Relaxed structures from a DFT study of W at the (11-22)[1-100] symmetric tilt grain boundary in hcp Ru

They can include metastable forms and reference structures, such as a clean host or a free molecule. Learned potentials proposed many of the starting structures, and made any amorphous part.

A slab (Ru175W), relaxed in r2SCAN with the first 24 atoms held:
176
Lattice="9.3673 5.0477 0 0 10.0955 0 0 0 36.82" pbc="T T F"
Ru 3.11 3.058 16.586
Ru 3.917 5.582 16.586
Ru 8.601 5.582 16.586
Ru 3.11 8.106 16.586
Ru 7.793 8.106 16.586
Ru 3.917 10.629 16.586
Ru 8.601 10.63 16.586
Ru 7.793 13.153 16.586
Ru 0.765 2.327 17.836
Ru 1.579 4.851 17.836
Ru 6.262 4.851 17.836
Ru 0.765 7.375 17.836
Ru 5.448 7.375 17.836
Ru 1.579 9.899 17.836
Ru 6.262 9.899 17.836
Ru 5.448 12.423 17.836
Ru 3.112 3.066 19.086
Ru 3.915 5.59 19.086
Ru 8.599 5.59 19.086
Ru 3.112 8.114 19.086
Ru 7.795 8.114 19.086
Ru 3.915 10.637 19.086
Ru 8.599 10.637 19.086
Ru 7.795 13.161 19.086
Ru 1.537 2.012 6.462
Ru 0.791 4.493 6.46
Ru 5.467 4.485 6.46
Ru 1.532 7.03 6.499
Ru 6.216 7.05 6.49
Ru 0.798 9.546 6.49
Ru 5.489 9.555 6.497
Ru 6.228 12.08 6.494
W 3.172 3.808 7.449
Ru 8.561 6.323 7.476
Ru 3.888 6.362 7.472
Ru 7.824 8.849 7.481
Ru 3.137 8.859 7.465
Ru 3.884 11.39 7.472
Ru 8.575 11.381 7.478
Ru 7.827 13.893 7.478
Ru 0.763 3.05 8.646
Ru 5.469 3.058 8.645
Ru 1.57 5.58 8.632
Ru 6.253 5.576 8.626
Ru 0.762 8.129 8.642
Ru 5.453 8.11 8.648
Ru 1.585 10.636 8.629
Ru 6.267 10.631 8.647
Ru 3.12 2.348 9.767
Ru 3.896 4.871 9.758
Ru 8.572 4.883 9.762
Ru 3.129 7.396 9.761
Ru 7.811 7.404 9.759
Ru 3.895 9.925 9.764
Ru 8.582 9.925 9.762
Ru 7.822 12.449 9.768
Ru 0.781 1.607 10.925
Ru 1.565 4.132 10.929
Ru 6.249 4.134 10.931
Ru 0.779 6.652 10.932
Ru 5.47 6.668 10.933
Ru 1.564 9.176 10.928
Ru 6.246 9.178 10.931
Ru 5.462 11.701 10.93
Ru 3.904 3.428 12.053
Ru 7.806 5.948 12.054
Ru 3.118 5.953 12.054
Ru 3.907 8.468 12.051
Ru 8.589 8.472 12.052
Ru 3.122 10.987 12.057
Ru 7.806 10.998 12.052
Ru 8.589 13.522 12.055
Ru 1.562 2.682 13.21
Ru 0.783 5.208 13.208
Ru 5.465 5.21 13.208
Ru 1.561 7.732 13.207
Ru 6.247 7.732 13.214
Ru 0.781 10.254 13.211
Ru 5.468 10.255 13.212
Ru 6.243 12.781 13.208
Ru 3.12 4.489 14.332
Ru 7.802 4.49 14.332
Ru 3.908 7.014 14.334
Ru 8.593 7.013 14.333
Ru 3.12 9.54 14.328
Ru 7.804 9.536 14.332
Ru 3.911 12.059 14.334
Ru 8.593 12.06 14.333
Ru 1.581 1.246 15.513
Ru 0.765 3.767 15.51
Ru 5.448 3.769 15.511
Ru 1.58 6.293 15.513
Ru 6.263 6.292 15.512
Ru 0.765 8.816 15.511
Ru 5.448 8.816 15.511
Ru 6.264 11.341 15.514
Ru 1.581 1.254 20.162
Ru 0.763 3.777 20.163
Ru 5.446 3.777 20.163
Ru 1.581 6.301 20.163
Ru 6.264 6.301 20.162
Ru 0.763 8.825 20.163
Ru 5.446 8.825 20.163
Ru 6.264 11.349 20.162
Ru 3.121 4.497 21.344
Ru 7.805 4.498 21.344
Ru 3.908 7.021 21.343
Ru 8.592 7.021 21.343
Ru 3.121 9.545 21.344
Ru 7.805 9.545 21.344
Ru 3.908 12.069 21.343
Ru 8.592 12.069 21.343
Ru 1.563 2.693 22.461
Ru 0.782 5.217 22.462
Ru 5.466 5.217 22.462
Ru 1.563 7.74 22.46
Ru 6.247 7.74 22.461
Ru 0.782 10.265 22.461
Ru 5.466 10.265 22.462
Ru 6.247 12.788 22.461
Ru 3.906 3.427 23.618
Ru 3.122 5.951 23.619
Ru 7.806 5.951 23.619
Ru 3.906 8.475 23.618
Ru 8.59 8.475 23.619
Ru 3.122 10.999 23.62
Ru 7.806 10.999 23.62
Ru 8.59 13.523 23.618
Ru 0.784 1.631 24.754
Ru 1.56 4.155 24.753
Ru 6.243 4.155 24.753
Ru 0.784 6.679 24.754
Ru 5.467 6.679 24.754
Ru 1.56 9.203 24.753
Ru 6.243 9.203 24.753
Ru 5.467 11.727 24.754
Ru 3.12 2.345 25.89
Ru 3.908 4.868 25.89
Ru 8.592 4.868 25.89
Ru 3.12 7.392 25.89
Ru 7.804 7.393 25.89
Ru 3.908 9.916 25.89
Ru 8.592 9.916 25.89
Ru 7.804 12.44 25.89
Ru 0.791 3.091 27.05
Ru 5.474 3.091 27.05
Ru 1.554 5.615 27.052
Ru 6.238 5.615 27.052
Ru 0.791 8.139 27.05
Ru 5.474 8.139 27.05
Ru 1.554 10.663 27.052
Ru 6.238 10.663 27.052
Ru 3.105 3.794 28.171
Ru 3.923 6.319 28.172
Ru 8.607 6.319 28.172
Ru 3.105 8.842 28.171
Ru 7.789 8.842 28.171
Ru 3.923 11.367 28.172
Ru 8.607 11.367 28.172
Ru 7.789 13.89 28.171
Ru 1.546 2.014 29.343
Ru 0.8 4.538 29.342
Ru 5.484 4.538 29.342
Ru 1.546 7.061 29.343
Ru 6.229 7.061 29.343
Ru 0.8 9.586 29.342
Ru 5.484 9.586 29.342
Ru 6.229 12.109 29.343
Ru 3.881 2.729 30.319
Ru 3.148 5.249 30.32
Ru 7.832 5.249 30.32
Ru 3.881 7.777 30.319
Ru 8.564 7.777 30.319
Ru 3.148 10.297 30.32
Ru 7.832 10.297 30.32
Ru 8.564 12.825 30.319

A slab (Ru175W), relaxed in r2SCAN with the first 24 atoms held:
176
Lattice="9.3673 5.0477 0 0 10.0955 0 0 0 36.82" pbc="T T F"
Ru 3.11 3.058 16.586
Ru 3.917 5.582 16.586
Ru 8.601 5.582 16.586
Ru 3.11 8.106 16.586
Ru 7.793 8.106 16.586
Ru 3.917 10.629 16.586
Ru 8.601 10.63 16.586
Ru 7.793 13.153 16.586
Ru 0.765 2.327 17.836
Ru 1.579 4.851 17.836
Ru 6.262 4.851 17.836
Ru 0.765 7.375 17.836
Ru 5.448 7.375 17.836
Ru 1.579 9.899 17.836
Ru 6.262 9.899 17.836
Ru 5.448 12.423 17.836
Ru 3.112 3.066 19.086
Ru 3.915 5.59 19.086
Ru 8.599 5.59 19.086
Ru 3.112 8.114 19.086
Ru 7.795 8.114 19.086
Ru 3.915 10.637 19.086
Ru 8.599 10.637 19.086
Ru 7.795 13.161 19.086
Ru 1.539 1.993 6.498
Ru 0.804 4.513 6.497
Ru 5.488 4.513 6.498
Ru 1.539 7.041 6.498
Ru 6.223 7.041 6.498
Ru 0.804 9.56 6.498
Ru 5.488 9.56 6.497
Ru 6.223 12.088 6.498
Ru 3.141 3.807 7.473
Ru 3.887 6.331 7.472
Ru 8.57 6.331 7.472
Ru 3.141 8.855 7.473
Ru 7.825 8.855 7.473
Ru 3.887 11.379 7.472
Ru 8.57 11.379 7.472
Ru 7.825 13.902 7.473
Ru 0.764 3.061 8.645
Ru 5.447 3.061 8.645
Ru 1.58 5.585 8.644
Ru 6.264 5.585 8.644
Ru 0.763 8.108 8.645
Ru 5.447 8.108 8.645
Ru 1.58 10.633 8.644
Ru 6.264 10.633 8.644
Ru 3.132 2.359 9.763
Ru 3.895 4.882 9.761
Ru 8.579 4.882 9.761
Ru 3.132 7.406 9.763
Ru 7.815 7.407 9.763
Ru 3.895 9.93 9.761
Ru 8.579 9.93 9.761
Ru 7.815 12.454 9.763
Ru 0.779 1.607 10.931
Ru 1.565 4.131 10.931
Ru 6.249 4.131 10.931
Ru 0.779 6.655 10.931
Ru 5.463 6.655 10.931
Ru 1.565 9.178 10.931
Ru 6.249 9.178 10.931
Ru 5.463 11.703 10.931
Ru 3.905 3.428 12.053
Ru 3.122 5.951 12.052
Ru 7.806 5.951 12.052
Ru 3.905 8.475 12.053
Ru 8.589 8.475 12.053
Ru 3.122 10.999 12.052
Ru 7.806 10.999 12.052
Ru 8.589 13.523 12.053
Ru 1.561 2.684 13.21
Ru 0.783 5.208 13.21
Ru 5.466 5.208 13.21
Ru 1.561 7.731 13.21
Ru 6.245 7.731 13.21
Ru 0.783 10.256 13.21
Ru 5.466 10.256 13.21
Ru 6.245 12.779 13.21
Ru 3.119 4.49 14.332
Ru 7.803 4.49 14.332
Ru 3.91 7.013 14.333
Ru 8.593 7.013 14.333
Ru 3.119 9.537 14.332
Ru 7.803 9.537 14.332
Ru 3.91 12.06 14.333
Ru 8.593 12.06 14.333
Ru 1.58 1.245 15.513
Ru 0.765 3.768 15.511
Ru 5.448 3.768 15.511
Ru 1.579 6.293 15.513
Ru 6.263 6.293 15.513
Ru 0.765 8.816 15.511
Ru 5.448 8.816 15.511
Ru 6.263 11.341 15.513
Ru 1.581 1.253 20.162
Ru 0.762 3.777 20.163
Ru 5.446 3.777 20.164
Ru 1.581 6.302 20.162
Ru 6.264 6.301 20.162
Ru 0.763 8.825 20.164
Ru 5.446 8.825 20.163
Ru 6.264 11.35 20.162
Ru 3.121 4.497 21.345
Ru 7.804 4.498 21.343
Ru 3.908 7.02 21.342
Ru 8.591 7.021 21.342
Ru 3.121 9.546 21.345
Ru 7.804 9.545 21.344
Ru 3.908 12.069 21.342
Ru 8.592 12.068 21.343
Ru 1.563 2.694 22.461
Ru 0.784 5.218 22.462
Ru 5.467 5.217 22.462
Ru 1.563 7.741 22.46
Ru 6.245 7.742 22.46
Ru 0.781 10.266 22.462
Ru 5.466 10.266 22.462
Ru 6.248 12.787 22.461
Ru 3.906 3.429 23.618
Ru 3.121 5.953 23.618
Ru 7.805 5.951 23.618
Ru 3.907 8.477 23.621
Ru 8.592 8.475 23.617
Ru 3.12 11 23.617
Ru 7.806 10.998 23.619
Ru 8.589 13.522 23.619
Ru 0.785 1.633 24.758
Ru 1.562 4.158 24.753
Ru 6.243 4.153 24.755
Ru 0.783 6.681 24.751
Ru 5.467 6.678 24.756
Ru 1.56 9.201 24.756
Ru 6.244 9.2 24.754
Ru 5.465 11.726 24.753
Ru 3.123 2.345 25.888
Ru 3.914 4.875 25.881
Ru 8.589 4.867 25.888
Ru 3.121 7.388 25.897
Ru 7.804 7.394 25.884
Ru 3.906 9.906 25.885
Ru 8.592 9.914 25.887
Ru 7.803 12.435 25.891
Ru 6.243 5.618 27.047
Ru 0.794 8.143 27.049
Ru 0.786 3.092 27.055
Ru 5.479 3.087 27.056
Ru 1.55 5.623 27.06
Ru 5.471 8.135 27.057
Ru 1.553 10.663 27.056
Ru 6.242 10.657 27.052
Ru 3.111 3.776 28.172
Ru 3.915 6.302 28.191
Ru 8.59 6.317 28.165
Ru 3.103 8.84 28.172
Ru 7.793 8.84 28.169
Ru 3.933 11.354 28.157
Ru 8.621 11.358 28.169
Ru 7.79 13.885 28.176
Ru 5.492 4.538 29.33
Ru 1.538 7.082 29.329
Ru 0.788 9.596 29.338
Ru 5.479 9.576 29.349
Ru 1.518 2.016 29.361
Ru 0.811 4.542 29.356
Ru 6.224 7.076 29.351
Ru 6.221 12.095 29.356
W 3.899 2.724 30.308
Ru 7.828 5.249 30.32
Ru 3.885 7.776 30.325
Ru 8.563 7.78 30.322
Ru 3.15 10.311 30.346
Ru 7.835 10.299 30.325
Ru 8.57 12.82 30.326
Ru 3.122 5.228 30.356
